Relaxed structures from a DFT study of an O vacancy holding one H in amorphous In-Ga-Zn oxide (In:Ga:Zn = 1:1:2)

They can include metastable forms and reference structures, such as a clean host or a free molecule. Learned potentials proposed many of the starting structures, and made any amorphous part.

A periodic cell (Ga18HIn18O89Zn36, charge -1), relaxed in HSE06:
162
Lattice="12.801 0 0 0 12.801 0 0 0 12.801" pbc="T T T"
O 1.982 3.616 0.065
In 4.109 8.51 0.06
Zn 1.382 7.317 0.235
O 3.556 0.473 0.35
O 8.767 2.018 0.511
Zn 3.468 4.768 0.541
O 8.777 11.554 0.459
O 6.075 2.44 0.601
O 5.474 10.172 0.602
O 10.236 8.823 0.658
O 2.212 9.225 0.774
Zn 0.552 2.632 0.904
O 7.181 5.043 0.948
Zn 11.618 5.356 1.031
O 11.043 0.382 1.193
Ga 7.605 3.273 1.324
O 0.134 11.037 1.307
Zn 5.109 1 1.392
O 11.854 3.561 1.577
O 0.356 6.461 1.559
Zn 11.315 9.957 1.71
O 7.51 7.838 1.787
Ga 2.578 0.53 1.91
O 0.846 0.964 1.881
In 10.38 2.203 1.901
Zn 9.395 7.557 1.904
O 4.71 7.791 1.933
O 4.52 4.711 2.184
Zn 6.32 9.567 2.223
Zn 8.875 11.711 2.347
In 6.102 6.167 2.386
Ga 12.297 12.569 2.489
O 2.946 11.624 2.552
O 3.655 1.806 2.679
O 8.859 3.36 2.732
In 1.551 10.069 2.684
O 10.614 6.41 2.837
O 5.641 12.68 2.936
Ga 12.394 7.072 3.082
O 12.44 8.937 3.058
O 10.728 11.354 3.137
O 7.793 10.354 3.21
Ga 4.367 3.308 3.35
O 8.395 0.448 3.538
Ga 4.162 8.3 3.635
O 11.399 1.216 3.653
O 5.09 9.89 3.833
Ga 4.351 11.586 3.754
O 6.087 2.692 3.987
In 9.618 4.829 4.021
O 7.557 5.55 3.951
O 2.422 8.664 4.011
O 0.486 11.634 3.979
Ga 6.671 0.893 4.078
O 5.094 6.864 4.317
O 11.564 3.986 4.597
O 0.33 6.484 4.617
In 11.831 10.204 4.696
In 10.034 0.131 4.785
Ga 12.288 2.329 4.831
O 3.475 4.007 4.831
O 9.94 9.157 4.824
Ga 8.177 9.802 4.819
O 1.243 1.796 5.027
Zn 6.972 3.948 5.182
Zn 6.76 6.699 5.291
O 3.435 12.13 5.254
Zn 1.561 12.611 5.346
Zn 4.239 5.591 5.63
O 6.177 0.309 5.789
O 8.78 3.684 5.819
O 10.117 6.183 5.78
In 1.512 7.736 5.757
O 7.705 8.243 5.833
Ga 2.373 2.984 5.888
In 12.238 5.291 6.085
Ga 9.599 7.863 6.06
O 10.996 11.572 6.057
O 0.172 9.255 6.155
O 8.953 0.645 6.447
O 11.524 1.723 6.425
O 6.067 5.276 6.494
O 3.211 6.912 6.519
O 7.967 10.717 6.488
Zn 4.342 0.306 6.596
O 1.126 3.967 6.859
Ga 7.471 12.534 6.911
O 3.556 2.115 6.979
Zn 9.7 2.365 6.977
Zn 9.345 4.975 7.159
Zn 9.878 10.548 7.306
O 0.35 6.664 7.406
O 0.986 12.254 7.381
Zn 11.846 0.005 7.451
Zn 6.909 9.299 7.459
Zn 0.952 10.359 7.524
O 11.142 4.337 7.672
O 10.065 8.602 7.667
Zn 12.567 2.861 7.885
Zn 3.797 7.72 8.123
Zn 11.943 7.968 8.142
O 2.522 9.416 8.239
Zn 6.538 5.938 8.29
O 5.207 9.366 8.341
Zn 1.502 5.23 8.468
O 4.353 12.692 8.479
O 8.364 5.425 8.702
O 7.45 12.438 8.711
O 7.367 7.946 8.778
O 10.535 11.634 8.769
O 9.417 2.168 8.917
O 12.37 1.225 9.007
In 3.806 2.21 8.983
O 12.698 9.548 9.066
In 3.837 10.772 9.227
Zn 1.165 0.068 9.348
Zn 9.172 0.218 9.334
O 5.01 6.49 9.365
Zn 11.442 5.113 9.518
O 2.379 6.673 9.466
O 0.242 4.019 9.598
O 2.985 4.09 9.646
In 9.151 7.488 9.638
Zn 8.552 3.732 9.729
O 11.144 6.963 9.686
Zn 6.008 0.166 9.869
In 1.723 8.542 9.988
Ga 11.385 10.508 9.968
O 2.405 1.321 10.236
O 5.449 2.022 10.183
In 5.82 8.398 10.172
In 11.092 2.232 10.391
Ga 3.664 5.685 10.54
O 2.031 11.404 10.566
O 10.27 4.103 10.721
O 10.201 9.273 10.691
O 3.737 9.009 10.775
O 4.907 11.591 10.852
In 1.481 3.077 10.973
O 9.935 0.553 11.143
O 7.403 3.963 11.233
O 7.317 9.675 11.387
O 12.151 11.363 11.376
Zn 3.326 12.723 11.405
O 8.458 6.806 11.511
Ga 5.847 3.024 11.643
Zn 11.395 7.865 11.619
O 4.758 4.56 11.731
O 0.496 8.518 11.651
O 6.971 12.796 11.749
O 12.61 1.923 11.822
Zn 6.508 5.615 11.929
O 5.756 7.399 12.006
Ga 6.266 11.104 12.057
Zn 11.702 0.186 12.245
Zn 9.231 10.038 12.189
H 11.668 6.378 12.273
O 3.006 6.487 12.273
In 1.039 10.504 12.271
Ga 8.607 0.414 12.443
In 9.378 5.089 12.453
Zn 7.455 8.094 12.672

A periodic cell (Ga18HIn18O89Zn36, charge +1), relaxed in r2SCAN:
162
Lattice="12.801 0 0 0 12.801 0 0 0 12.801" pbc="T T T"
O 1.791 3.828 0.142
In 4.112 8.508 0.078
Zn 1.428 7.439 0.218
O 3.526 0.563 0.326
O 8.927 11.634 0.439
O 8.759 2.039 0.517
O 10.33 8.829 0.485
O 6.032 2.515 0.584
Zn 3.515 4.838 0.558
O 5.426 10.186 0.635
Zn 0.11 2.063 0.809
O 2.21 9.251 0.784
O 7.345 5.132 0.88
Zn 0.342 4.682 1.063
O 11.232 0.536 1.178
Ga 7.592 3.335 1.214
Zn 5.143 1.012 1.349
O 0.145 11.062 1.316
O 11.742 3.51 1.416
O 0.398 6.487 1.493
Zn 9.419 7.474 1.6
Zn 11.311 9.981 1.638
O 7.558 7.886 1.766
Ga 2.627 0.548 1.941
In 10.257 2.155 2.039
O 4.766 7.803 1.973
O 0.898 0.952 2.111
H 10.823 5.664 2.125
O 4.589 4.734 2.171
Zn 6.318 9.584 2.235
Zn 8.863 11.733 2.336
In 6.17 6.185 2.371
O 2.998 11.616 2.516
Ga 12.312 12.532 2.552
O 3.722 1.818 2.675
O 8.819 3.474 2.674
In 1.569 10.095 2.711
O 10.634 6.332 2.819
O 5.689 12.685 2.886
Ga 12.463 7.076 3.048
O 12.411 8.909 2.994
O 10.733 11.341 3.067
O 7.772 10.422 3.213
Ga 4.394 3.331 3.352
O 8.442 0.547 3.48
O 11.369 1.186 3.69
Ga 4.165 8.316 3.662
Ga 4.391 11.607 3.742
O 5.109 9.899 3.861
O 6.085 2.713 4.038
O 7.476 5.562 4.005
O 2.405 8.641 4.042
O 0.487 11.58 4.014
Ga 6.68 0.92 4.052
In 9.478 4.758 4.161
O 4.993 6.883 4.44
O 11.502 3.965 4.569
O 0.337 6.432 4.581
In 11.784 10.168 4.67
In 9.985 0.129 4.839
O 3.418 4.03 4.784
O 9.903 9.124 4.809
Ga 8.138 9.795 4.806
Ga 12.262 2.316 4.857
O 1.21 1.781 5.055
O 3.43 12.152 5.216
Zn 6.848 3.939 5.314
Zn 6.679 6.708 5.355
Zn 1.554 12.593 5.373
O 6.168 0.275 5.74
Zn 4.178 5.563 5.675
O 10.074 6.158 5.769
In 1.477 7.72 5.776
O 7.667 8.244 5.833
Ga 2.352 2.984 5.863
O 8.692 3.68 5.903
O 10.958 11.54 6.047
In 12.187 5.276 6.077
Ga 9.551 7.843 6.062
O 0.111 9.222 6.141
O 11.48 1.745 6.449
O 8.911 0.664 6.5
O 7.944 10.715 6.494
Zn 4.332 0.321 6.559
O 6.004 5.27 6.562
O 2.991 6.638 6.739
O 3.583 2.147 6.924
O 1.112 3.977 6.879
Ga 7.421 12.53 6.928
Zn 9.677 2.377 7.031
Zn 9.322 4.978 7.23
Zn 9.825 10.526 7.311
O 0.264 6.671 7.405
Zn 6.847 9.315 7.437
O 0.976 12.242 7.352
Zn 11.825 12.792 7.427
Zn 0.893 10.356 7.483
O 11.13 4.389 7.723
O 10.037 8.545 7.693
Zn 12.569 2.856 7.921
Zn 3.78 7.754 8.103
Zn 1.744 5.399 8.178
Zn 11.9 7.944 8.204
O 2.457 9.372 8.19
Zn 6.509 5.959 8.344
O 5.128 9.369 8.292
O 4.319 12.701 8.438
O 10.479 11.68 8.718
O 7.418 12.472 8.736
O 8.362 5.488 8.755
O 7.289 7.962 8.757
In 3.74 2.217 8.942
O 12.32 1.158 8.978
O 9.44 2.258 8.965
O 12.645 9.555 9.054
In 3.758 10.792 9.181
Zn 9.153 0.298 9.295
Zn 1.1 0.081 9.367
O 4.924 6.51 9.35
O 2.881 4.108 9.617
Zn 11.469 5.158 9.566
O 2.255 6.656 9.564
In 9.106 7.521 9.604
Zn 8.561 3.788 9.822
O 12.789 3.779 9.758
Zn 5.947 0.171 9.854
O 11.152 6.994 9.926
Ga 11.317 10.548 9.897
In 1.655 8.562 9.989
O 2.372 1.33 10.241
O 5.33 1.981 10.206
In 5.752 8.422 10.161
In 11.143 2.311 10.402
Ga 3.602 5.699 10.548
O 1.961 11.419 10.536
O 10.038 9.368 10.561
O 3.675 9.036 10.773
O 4.833 11.607 10.83
O 10.232 4.19 10.877
In 1.476 3.08 11.018
O 9.875 0.605 11.122
O 7.267 3.96 11.16
O 7.241 9.739 11.386
O 12.034 11.234 11.415
Zn 3.286 12.754 11.397
O 8.396 6.869 11.482
Ga 5.742 3.042 11.609
Zn 11.293 8.136 11.616
O 4.667 4.58 11.733
O 0.411 8.513 11.69
O 6.865 0.028 11.838
O 12.675 1.702 11.752
Zn 6.602 5.647 11.859
O 5.735 7.394 11.998
Zn 9.141 10.138 12.087
Ga 6.149 11.134 12.066
Zn 11.483 0.042 12.183
O 3.006 6.534 12.329
In 1.029 10.544 12.273
Ga 8.53 0.466 12.414
In 9.704 5.432 12.498
Zn 7.399 8.168 12.653

A periodic cell (Ga18HIn18O89Zn36, charge +1), relaxed in HSE06:
162
Lattice="12.801 0 0 0 12.801 0 0 0 12.801" pbc="T T T"
O 1.78 3.82 0.128
In 4.12 8.51 0.074
Zn 1.44 7.449 0.222
O 3.524 0.537 0.343
O 8.935 11.637 0.446
O 8.764 2.027 0.531
Zn 3.515 4.826 0.548
O 10.326 8.831 0.489
O 6.049 2.5 0.579
O 5.444 10.166 0.623
Zn 0.14 2.064 0.8
O 2.217 9.259 0.773
O 7.32 5.115 0.893
Zn 0.35 4.694 1.06
O 11.243 0.54 1.175
Ga 7.602 3.328 1.216
O 0.149 11.053 1.311
Zn 5.128 1.024 1.362
O 11.776 3.5 1.424
O 0.395 6.499 1.489
Zn 9.408 7.472 1.592
Zn 11.307 9.985 1.645
O 7.545 7.867 1.759
Ga 2.628 0.538 1.952
In 10.286 2.171 2.013
O 4.759 7.785 1.958
O 0.901 0.939 2.103
H 10.811 5.677 2.11
O 4.574 4.728 2.181
Zn 6.315 9.572 2.24
Zn 8.845 11.727 2.346
In 6.159 6.169 2.366
O 2.984 11.611 2.539
Ga 12.311 12.532 2.545
O 3.707 1.83 2.669
O 8.842 3.465 2.669
In 1.562 10.094 2.701
O 10.628 6.335 2.808
O 5.663 12.692 2.912
Ga 12.45 7.081 3.038
O 12.402 8.912 2.999
O 10.732 11.348 3.067
O 7.776 10.393 3.223
Ga 4.386 3.329 3.364
O 8.414 0.514 3.512
Ga 4.155 8.308 3.639
O 11.355 1.198 3.687
O 5.088 9.891 3.848
Ga 4.378 11.599 3.756
O 7.476 5.551 3.992
O 2.397 8.629 4.007
O 0.482 11.582 4.002
Ga 6.663 0.912 4.074
O 6.073 2.706 4.053
In 9.472 4.746 4.162
O 4.992 6.886 4.422
O 11.495 3.969 4.579
O 0.321 6.433 4.568
In 11.79 10.182 4.668
In 9.985 0.133 4.827
O 3.426 4.022 4.805
O 9.912 9.144 4.84
Ga 8.148 9.797 4.822
Ga 12.253 2.319 4.855
O 1.201 1.793 5.062
O 3.43 12.156 5.23
Zn 6.847 3.942 5.316
Zn 6.681 6.712 5.326
Zn 1.551 12.595 5.371
Zn 4.173 5.582 5.668
In 1.463 7.72 5.739
O 6.168 0.287 5.77
O 10.064 6.163 5.754
O 7.673 8.241 5.832
Ga 2.345 2.986 5.875
O 8.691 3.683 5.904
O 10.958 11.551 6.031
In 12.181 5.282 6.069
Ga 9.553 7.845 6.067
O 0.153 9.25 6.108
O 11.482 1.755 6.447
O 8.921 0.654 6.489
O 7.941 10.713 6.501
Zn 4.328 0.323 6.581
O 6.003 5.288 6.551
O 2.98 6.674 6.713
O 1.109 3.992 6.875
Ga 7.433 12.532 6.931
O 3.554 2.146 6.958
Zn 9.671 2.368 7.025
Zn 9.327 4.984 7.22
Zn 9.84 10.527 7.299
Zn 11.829 0.001 7.424
O 0.249 6.685 7.379
Zn 6.851 9.306 7.447
O 0.968 12.235 7.357
Zn 0.906 10.345 7.492
O 11.133 4.407 7.714
O 10.038 8.539 7.694
Zn 12.561 2.871 7.917
Zn 3.762 7.758 8.111
Zn 1.732 5.432 8.158
Zn 11.892 7.93 8.234
O 2.47 9.399 8.228
Zn 6.511 5.954 8.338
O 5.135 9.363 8.308
O 4.309 12.686 8.456
O 8.365 5.487 8.747
O 10.492 11.672 8.716
O 7.426 12.493 8.733
O 7.295 7.96 8.771
O 12.326 1.169 8.977
In 3.739 2.241 8.961
O 9.452 2.261 8.962
O 12.651 9.542 9.059
In 3.777 10.789 9.201
Zn 9.165 0.298 9.297
O 4.924 6.505 9.347
Zn 1.118 0.093 9.354
O 2.269 6.679 9.546
O 2.874 4.118 9.633
Zn 11.451 5.148 9.565
In 9.1 7.521 9.618
Zn 8.566 3.791 9.822
O 12.785 3.782 9.76
Zn 5.947 0.174 9.853
O 11.135 6.985 9.936
Ga 11.326 10.543 9.896
In 1.673 8.572 10.002
O 2.374 1.347 10.243
O 5.324 1.986 10.208
In 5.749 8.405 10.157
In 11.149 2.306 10.392
Ga 3.603 5.702 10.547
O 10.047 9.367 10.559
O 1.965 11.424 10.566
O 3.686 9.032 10.783
O 4.841 11.607 10.838
O 10.237 4.173 10.88
In 1.465 3.086 11.008
O 9.879 0.615 11.124
O 7.266 3.95 11.155
O 7.248 9.726 11.389
O 12.033 11.23 11.415
Zn 3.29 12.762 11.4
O 8.398 6.857 11.484
Ga 5.748 3.041 11.613
Zn 11.299 8.149 11.618
O 12.67 1.712 11.744
O 4.669 4.573 11.73
O 0.424 8.518 11.683
O 6.888 0.005 11.827
Zn 6.607 5.633 11.87
O 5.724 7.385 11.981
Zn 9.143 10.138 12.088
Ga 6.16 11.121 12.058
Zn 11.491 0.05 12.175
O 3.003 6.528 12.314
In 1.023 10.544 12.273
Ga 8.54 0.461 12.418
In 9.726 5.431 12.48
Zn 7.38 8.15 12.648

A periodic cell (Ga18HIn18O89Zn36, charge +1), relaxed in r2SCAN:
162
Lattice="12.801 0 0 0 12.801 0 0 0 12.801" pbc="T T T"
O 1.949 3.616 0.106
In 4.098 8.51 0.075
Zn 1.372 7.278 0.224
O 3.484 0.437 0.315
O 8.673 11.552 0.427
O 5.854 2.449 0.529
Zn 3.456 4.764 0.504
O 10.326 8.789 0.547
O 5.452 10.2 0.609
O 8.51 1.938 0.82
O 2.185 9.175 0.79
Zn 0.472 2.622 0.898
O 7.247 4.976 1.01
Zn 11.412 5.243 1.116
O 10.985 0.263 1.225
Zn 5.103 0.856 1.271
O 0.166 11.034 1.335
O 0.094 6.467 1.366
Ga 7.231 3.169 1.567
O 11.713 3.448 1.6
Zn 11.374 9.916 1.679
O 7.558 7.896 1.775
Ga 2.561 0.53 1.909
O 0.831 0.98 1.918
H 9.238 4.322 1.927
Zn 9.431 7.585 1.871
In 10.279 2.03 2.008
O 4.737 7.804 1.956
O 4.567 4.752 2.107
Zn 6.379 9.692 2.211
Zn 9.014 11.723 2.284
In 6.146 6.232 2.396
O 2.989 11.619 2.531
Ga 12.334 12.537 2.504
O 9.002 3.68 2.629
O 3.728 1.727 2.693
In 1.592 10.063 2.713
O 5.743 12.642 2.839
O 10.582 6.418 2.876
Ga 12.395 7.041 3.042
O 12.475 8.9 3.038
Ga 4.383 3.306 3.193
O 7.851 10.462 3.215
O 10.775 11.295 3.154
O 8.578 0.588 3.417
O 6.378 2.768 3.474
O 11.437 1.183 3.682
Ga 4.218 8.344 3.653
Ga 4.406 11.618 3.722
O 5.166 9.925 3.834
Ga 6.803 0.886 3.919
O 7.576 5.607 3.98
O 0.525 11.607 4.005
O 2.478 8.677 4.08
In 9.684 4.954 4.216
O 5.081 6.891 4.391
O 11.597 3.994 4.617
O 0.374 6.45 4.567
In 11.857 10.157 4.71
In 10.09 0.057 4.804
Ga 12.331 2.329 4.834
O 3.612 3.943 4.761
O 9.945 9.147 4.841
Ga 8.187 9.824 4.813
O 1.289 1.793 4.993
Zn 6.997 3.989 5.107
O 3.5 12.165 5.22
Zn 6.755 6.729 5.352
Zn 1.609 12.598 5.357
Zn 4.259 5.55 5.63
O 6.263 0.467 5.665
Ga 2.436 2.975 5.826
O 8.793 3.701 5.811
In 1.53 7.715 5.764
O 10.158 6.22 5.898
O 7.708 8.275 5.851
In 12.29 5.288 6.112
Ga 9.597 7.901 6.122
O 11.033 11.526 6.107
O 0.161 9.204 6.179
O 8.999 0.677 6.412
Zn 4.415 0.356 6.533
O 11.593 1.753 6.452
O 6.089 5.227 6.476
O 7.961 10.764 6.483
O 3.068 6.624 6.683
O 1.205 3.975 6.849
O 3.635 2.147 6.924
Ga 7.484 12.612 6.874
Zn 9.763 2.373 6.974
Zn 9.37 4.946 7.24
O 1.033 12.247 7.341
O 0.334 6.682 7.441
Zn 9.839 10.576 7.36
Zn 11.869 -0.001 7.452
Zn 6.897 9.338 7.455
Zn 0.933 10.362 7.502
O 11.183 4.366 7.71
O 10.074 8.602 7.748
Zn 12.636 2.848 7.907
Zn 3.795 7.724 8.105
Zn 1.799 5.368 8.192
Zn 11.948 7.965 8.224
O 2.499 9.373 8.189
Zn 6.535 5.938 8.288
O 5.172 9.344 8.288
O 4.396 12.7 8.406
O 8.359 5.446 8.738
O 7.456 12.521 8.68
O 7.344 7.952 8.756
O 10.492 11.705 8.785
In 3.81 2.235 8.939
O 9.466 2.214 8.908
O 12.382 1.146 9.009
O 12.678 9.585 9.081
In 3.821 10.783 9.145
Zn 1.173 0.05 9.33
O 4.989 6.488 9.337
Zn 9.16 0.3 9.379
Zn 11.514 5.156 9.549
O 2.35 6.696 9.506
O 2.927 4.115 9.591
In 9.141 7.511 9.632
Zn 8.549 3.721 9.735
O 0.064 3.79 9.708
Zn 5.98 0.189 9.822
O 11.178 6.989 9.925
In 1.698 8.579 10.002
Ga 11.358 10.575 9.952
O 5.523 2.092 10.065
O 2.44 1.3 10.21
In 5.792 8.397 10.163
In 11.184 2.309 10.383
Ga 3.637 5.694 10.523
O 1.981 11.362 10.52
O 10.096 9.365 10.614
O 10.239 4.16 10.742
O 3.722 9.02 10.777
O 4.873 11.602 10.796
In 1.507 3.044 10.993
O 9.851 0.689 11.224
O 7.441 4.002 11.286
O 7.257 9.707 11.35
Zn 3.285 12.68 11.374
O 8.441 6.87 11.533
O 12.061 11.314 11.455
Ga 5.846 3.035 11.576
O 4.741 4.571 11.682
Zn 11.307 8.098 11.656
O 0.426 8.475 11.683
O 6.858 0.066 11.774
O 12.625 1.851 11.879
Zn 6.453 5.612 12
O 5.751 7.398 12.031
Ga 6.209 11.134 12.037
Zn 9.178 10.122 12.112
Zn 11.626 0.188 12.246
O 2.998 6.486 12.291
In 1.021 10.502 12.284
In 9.305 5.13 12.373
Ga 8.493 0.47 12.485
Zn 7.43 8.174 12.665

A periodic cell (Ga18HIn18O89Zn36, charge +1), relaxed in HSE06:
162
Lattice="12.801 0 0 0 12.801 0 0 0 12.801" pbc="T T T"
O 1.947 3.611 0.083
In 4.104 8.513 0.07
Zn 1.379 7.289 0.223
O 3.478 0.406 0.332
O 8.716 11.557 0.436
O 5.873 2.428 0.522
Zn 3.453 4.757 0.493
O 10.329 8.789 0.545
O 5.469 10.18 0.597
O 8.519 1.92 0.843
O 2.193 9.185 0.778
Zn 0.484 2.607 0.887
O 7.232 4.954 1.021
Zn 11.425 5.244 1.126
O 11.013 0.284 1.223
Zn 5.083 0.867 1.289
O 0.171 11.03 1.327
O 0.093 6.488 1.366
Ga 7.234 3.152 1.571
O 11.729 3.447 1.585
Zn 11.366 9.928 1.685
Zn 9.43 7.558 1.833
O 7.552 7.863 1.763
Ga 2.558 0.52 1.919
O 0.835 0.98 1.929
H 9.222 4.322 1.935
O 4.744 7.796 1.94
In 10.304 2.044 1.985
O 4.556 4.747 2.112
Zn 6.362 9.658 2.218
Zn 8.969 11.708 2.308
In 6.141 6.214 2.39
Ga 12.333 12.54 2.5
O 9.017 3.673 2.634
O 2.97 11.616 2.554
O 3.712 1.742 2.682
In 1.582 10.061 2.7
O 10.581 6.416 2.877
O 5.713 12.646 2.866
Ga 12.385 7.052 3.039
O 12.464 8.909 3.042
O 10.764 11.304 3.149
Ga 4.376 3.307 3.203
O 7.839 10.415 3.225
O 8.544 0.547 3.447
O 6.372 2.758 3.477
Ga 4.204 8.329 3.63
O 11.417 1.2 3.682
Ga 4.389 11.607 3.736
O 5.135 9.912 3.827
Ga 6.782 0.879 3.939
O 7.577 5.599 3.971
O 2.463 8.656 4.035
O 0.514 11.616 3.991
In 9.686 4.952 4.215
O 5.079 6.886 4.366
O 11.596 4.003 4.624
O 0.36 6.453 4.56
In 11.86 10.175 4.705
In 10.088 0.061 4.791
Ga 12.322 2.335 4.834
O 3.617 3.936 4.777
Ga 8.193 9.823 4.831
O 9.953 9.172 4.877
O 1.279 1.806 5.006
Zn 7.004 3.997 5.112
O 3.497 12.171 5.232
Zn 6.754 6.735 5.324
Zn 1.604 12.601 5.355
Zn 4.255 5.566 5.623
O 6.262 0.479 5.69
In 1.519 7.716 5.731
Ga 2.43 2.979 5.837
O 8.797 3.708 5.812
O 10.151 6.227 5.883
O 7.715 8.27 5.855
In 12.288 5.295 6.107
Ga 9.601 7.903 6.129
O 0.208 9.237 6.137
O 11.035 11.542 6.09
O 9.004 0.669 6.4
Zn 4.41 0.361 6.55
O 11.593 1.766 6.452
O 6.087 5.245 6.467
O 7.959 10.764 6.489
O 3.066 6.667 6.654
O 1.203 3.991 6.846
Ga 7.493 12.614 6.875
O 3.614 2.15 6.951
Zn 9.756 2.364 6.968
Zn 9.378 4.957 7.232
Zn 9.859 10.578 7.345
O 1.025 12.242 7.349
Zn 11.876 0.012 7.447
O 0.324 6.696 7.42
Zn 6.905 9.33 7.467
Zn 0.946 10.352 7.509
O 11.189 4.39 7.707
O 10.077 8.598 7.751
Zn 12.627 2.865 7.906
Zn 3.784 7.735 8.103
Zn 1.78 5.387 8.194
O 2.516 9.402 8.224
Zn 6.535 5.93 8.286
Zn 11.941 7.948 8.256
O 5.182 9.342 8.304
O 4.393 12.687 8.417
O 8.359 5.439 8.732
O 7.466 12.541 8.676
O 7.35 7.951 8.773
O 10.506 11.698 8.781
O 9.479 2.219 8.906
O 12.387 1.161 9.009
In 3.812 2.261 8.953
O 12.686 9.572 9.083
In 3.843 10.784 9.159
Zn 1.187 0.063 9.322
O 4.986 6.487 9.332
Zn 9.176 0.301 9.377
O 2.354 6.713 9.498
O 2.924 4.126 9.599
Zn 11.497 5.145 9.559
In 9.135 7.514 9.649
Zn 8.557 3.724 9.737
O 0.067 3.8 9.711
Zn 5.985 0.192 9.82
O 11.158 6.981 9.935
Ga 11.367 10.568 9.946
In 1.721 8.591 10.012
O 5.512 2.093 10.073
O 2.447 1.318 10.206
In 5.789 8.381 10.159
In 11.19 2.305 10.38
Ga 3.636 5.701 10.522
O 1.983 11.369 10.549
O 10.103 9.364 10.609
O 10.244 4.141 10.756
O 3.734 9.019 10.785
O 4.88 11.607 10.801
In 1.499 3.046 10.984
O 9.855 0.7 11.226
O 7.446 3.99 11.291
O 7.264 9.694 11.355
Zn 3.289 12.692 11.375
O 8.433 6.851 11.531
O 12.061 11.304 11.451
Ga 5.851 3.035 11.58
O 4.747 4.567 11.677
Zn 11.317 8.11 11.653
O 0.441 8.484 11.671
O 6.889 0.036 11.767
O 12.629 1.849 11.861
Zn 6.455 5.602 12.004
O 5.738 7.388 12.014
Ga 6.215 11.121 12.027
Zn 9.181 10.118 12.111
Zn 11.626 0.183 12.236
O 2.996 6.482 12.28
In 1.018 10.504 12.281
In 9.306 5.124 12.368
Ga 8.508 0.462 12.493
Zn 7.408 8.156 12.659

A periodic cell (Ga18HIn18O89Zn36, charge +1), relaxed in r2SCAN:
162
Lattice="12.801 0 0 0 12.801 0 0 0 12.801" pbc="T T T"
O 1.958 3.661 0.108
In 4.087 8.511 0.082
Zn 1.374 7.264 0.233
O 3.556 0.498 0.343
H 11.519 3.145 0.338
O 8.764 11.572 0.437
O 8.764 2.028 0.5
Zn 3.508 4.765 0.55
O 10.312 8.785 0.539
O 6.064 2.499 0.578
O 5.441 10.199 0.622
O 2.171 9.168 0.788
O 7.368 5.121 0.875
Zn 0.692 2.554 0.97
Zn 11.352 5.406 1.075
O 11.067 0.348 1.226
Ga 7.597 3.313 1.273
O 11.663 3.403 1.273
O 0.16 11.04 1.325
Zn 5.143 1.01 1.35
O 0.151 6.422 1.412
Zn 11.349 9.938 1.659
O 7.556 7.903 1.779
Ga 2.63 0.504 1.941
Zn 9.419 7.596 1.89
O 0.886 0.963 1.969
O 4.756 7.817 1.957
In 10.156 1.959 2.121
O 4.63 4.708 2.141
Zn 6.316 9.623 2.232
Zn 8.92 11.675 2.317
In 6.162 6.202 2.381
O 3.001 11.595 2.544
Ga 12.333 12.532 2.512
O 3.697 1.819 2.655
O 8.867 3.459 2.665
In 1.582 10.054 2.707
O 10.589 6.379 2.82
O 5.7 12.684 2.887
O 12.444 8.899 3.016
Ga 12.394 7.043 3.052
O 10.738 11.298 3.128
O 7.787 10.423 3.233
Ga 4.418 3.316 3.333
O 8.511 0.561 3.418
O 11.425 1.157 3.701
Ga 4.19 8.307 3.668
Ga 4.408 11.602 3.762
O 5.131 9.897 3.872
Ga 6.731 0.908 4.026
O 6.141 2.704 3.959
O 7.539 5.569 3.962
O 2.436 8.642 4.036
O 0.504 11.597 3.997
In 9.579 4.839 4.065
O 5.082 6.853 4.351
O 11.573 3.952 4.52
O 0.346 6.448 4.577
In 11.835 10.142 4.69
In 10.041 0.032 4.806
O 3.478 4.009 4.786
O 9.931 9.11 4.804
Ga 8.165 9.776 4.816
Ga 12.298 2.303 4.872
O 1.253 1.772 5.035
Zn 6.936 3.947 5.22
O 3.455 12.155 5.237
Zn 6.735 6.694 5.333
Zn 1.577 12.59 5.362
Zn 4.229 5.566 5.642
O 6.195 0.274 5.714
O 8.767 3.676 5.815
O 10.123 6.155 5.781
In 1.51 7.707 5.775
O 7.7 8.23 5.844
Ga 2.386 2.985 5.866
In 12.229 5.266 6.063
Ga 9.591 7.836 6.067
O 11.013 11.508 6.081
O 0.142 9.204 6.176
O 8.931 0.634 6.412
O 11.517 1.722 6.46
O 6.061 5.252 6.518
O 7.981 10.698 6.495
Zn 4.362 0.338 6.569
O 3.157 6.809 6.584
O 1.12 3.961 6.847
Ga 7.45 12.513 6.896
O 3.591 2.143 6.952
Zn 9.679 2.346 6.96
Zn 9.33 4.955 7.176
Zn 9.865 10.513 7.335
O 0.296 6.638 7.436
Zn 6.861 9.315 7.443
O 0.99 12.241 7.375
Zn 0.919 10.346 7.513
Zn 11.846 12.791 7.457
O 11.134 4.346 7.689
O 10.07 8.543 7.7
Zn 12.576 2.857 7.894
Zn 3.771 7.712 8.127
Zn 11.943 7.943 8.211
O 2.475 9.38 8.226
Zn 6.526 5.965 8.301
O 5.159 9.376 8.32
Zn 1.502 5.223 8.452
O 4.333 12.719 8.456
O 8.371 5.458 8.714
O 7.315 7.951 8.75
O 10.52 11.684 8.737
O 7.418 12.43 8.701
O 9.389 2.172 8.898
O 12.382 1.209 9.017
In 3.789 2.205 8.974
O 12.662 9.56 9.087
In 3.784 10.783 9.195
Zn 1.175 0.062 9.33
Zn 9.128 0.224 9.322
O 4.984 6.498 9.376
Zn 11.436 5.142 9.523
O 2.331 6.656 9.498
O 0.201 4.002 9.607
In 9.132 7.537 9.587
Zn 8.53 3.731 9.702
O 2.955 4.085 9.659
Zn 5.969 0.174 9.846
O 11.146 6.981 9.925
In 1.675 8.532 10.006
Ga 11.363 10.58 9.953
O 5.486 2.057 10.132
In 5.78 8.425 10.169
O 2.385 1.319 10.26
In 11.078 2.234 10.346
Ga 3.639 5.684 10.539
O 10.094 9.378 10.601
O 1.984 11.397 10.552
O 10.242 4.111 10.733
O 3.681 9.02 10.791
O 4.856 11.608 10.832
In 1.464 3.09 10.992
O 9.91 0.55 11.129
O 7.431 4.016 11.238
O 7.258 9.726 11.369
O 12.096 11.344 11.432
Zn 3.283 12.71 11.418
O 8.388 6.903 11.469
Ga 5.859 3.045 11.601
Zn 11.285 8.079 11.648
O 4.762 4.575 11.723
O 0.407 8.453 11.694
O 6.9 0.04 11.765
O 12.537 1.985 11.891
Zn 6.473 5.661 11.897
O 5.737 7.43 12.027
Zn 9.165 10.113 12.107
Ga 6.193 11.142 12.062
Zn 11.657 0.199 12.249
In 9.341 5.242 12.326
O 3.001 6.471 12.305
In 1.025 10.483 12.276
Ga 8.557 0.435 12.409
Zn 7.414 8.186 12.676
